Relaxed surfaces of Si2O3Te (P21)

Miller indices refer to the conventional cell with roughly a = 6.2 Å, b = 6.9 Å, c = 5.0 Å, beta = 91.0°. A slab's termination, or an adsorbate's site, needn't be the most stable one. Unless it was free, the lattice is the bulk crystal's, which may come from another functional.

A (11-1) slab (48 O, 32 Si and 16 Te atoms), relaxed in r2SCAN+rVV10 with the first 32 atoms held:
96
Lattice="8.7745 0 0 -3.0598 14.8295 0 0 0 28.6064" pbc="T T F"
O 1.362 0.024 12.253
Si 5.12 0.265 12.341
O 4.219 7.439 12.253
Si -0.797 7.68 12.341
O 1.572 5.089 13.041
O 4.43 12.504 13.041
O 6.685 7.133 13.151
O 0.768 14.547 13.151
Si 2.307 0.143 13.555
Si 5.164 7.558 13.555
Te 6.974 0.862 13.899
Te 1.057 8.277 13.899
O -0.457 3.921 14.206
O 2.401 11.336 14.206
Si 1.127 4.215 14.33
Si 3.984 11.63 14.33
Te 2.684 2.303 14.707
O 4.659 6.482 14.662
Te 5.542 9.718 14.707
O -1.258 13.896 14.662
Si 7.082 3.127 14.899
O 5.799 4.104 14.937
Si 1.165 10.541 14.899
O -0.118 11.519 14.937
O 1.414 5.138 15.638
O 4.271 12.553 15.638
Si 5.172 5.38 15.726
Si -0.746 12.794 15.726
O 7.541 2.789 16.425
O 1.624 10.203 16.425
O 3.879 4.832 16.535
O -2.038 12.247 16.535
Te 5.501 0.291 6.042
Te 5.364 13.037 7.08
O 2.346 0.59 7.408
Si 3.917 0.989 7.546
O 7.544 3.626 7.775
O 0.988 11.487 7.761
O 4.935 9.663 7.921
O 2.407 9.056 8.164
Si 5.877 10.95 8.164
Si 1.068 0.098 8.265
O -0.105 1.143 8.352
Si 1.358 10.261 8.583
O 4.08 1.95 8.833
Si 7.883 2.564 8.814
Si 3.82 9.021 8.942
O 0.227 9.475 9.462
O -2.134 10.667 9.522
O 4.213 7.631 9.625
O 6.629 1.897 9.705
O -1.393 14.377 9.658
Si 5.117 2.328 10.049
Si -0.916 10.063 10.435
Te 0.865 3.104 10.654
Te 5.548 4.699 10.841
O 2.327 6.246 10.816
Te 3.042 10.605 10.786
O 5.337 13.363 10.8
Si 3.899 6.581 10.883
Si -1.87 13.751 11.07
O 4.621 1.386 11.296
O -1.4 8.812 11.331
Si 1.106 5.388 11.494
O -0.148 6.443 11.531
Si 4.001 12.84 11.527
O 2.757 13.859 11.506
Te -0.278 11.977 11.796
Si 2.344 5.157 16.967
Si 5.206 12.627 16.958
Te 7.03 5.911 17.35
O -0.605 9.07 17.29
O 5.271 1.723 17.369
Te 1.072 13.458 17.407
O 2.329 1.423 17.478
Si 6.876 1.888 17.627
Si 0.978 9.263 17.601
Si 3.883 1.076 17.972
O 5.558 8.974 17.979
O 4.781 11.498 18.037
O 2.013 4.009 18.063
Si 7.015 8.255 18.141
Te 2.234 7.224 18.345
Te 4.988 14.635 18.369
Si 2.129 2.521 18.704
Si 5.041 10.184 18.936
O 7.154 2.692 19.014
O 1.113 10.14 18.978
O 3.581 2.007 19.345
O 3.581 9.893 19.586
O 0.869 2.423 19.695
O -1.36 8.345 19.72
Si 2.241 10.709 19.977
Si -0.549 3.15 20.187
Te -1.908 10.063 20.639
Te 2.032 12.238 21.655
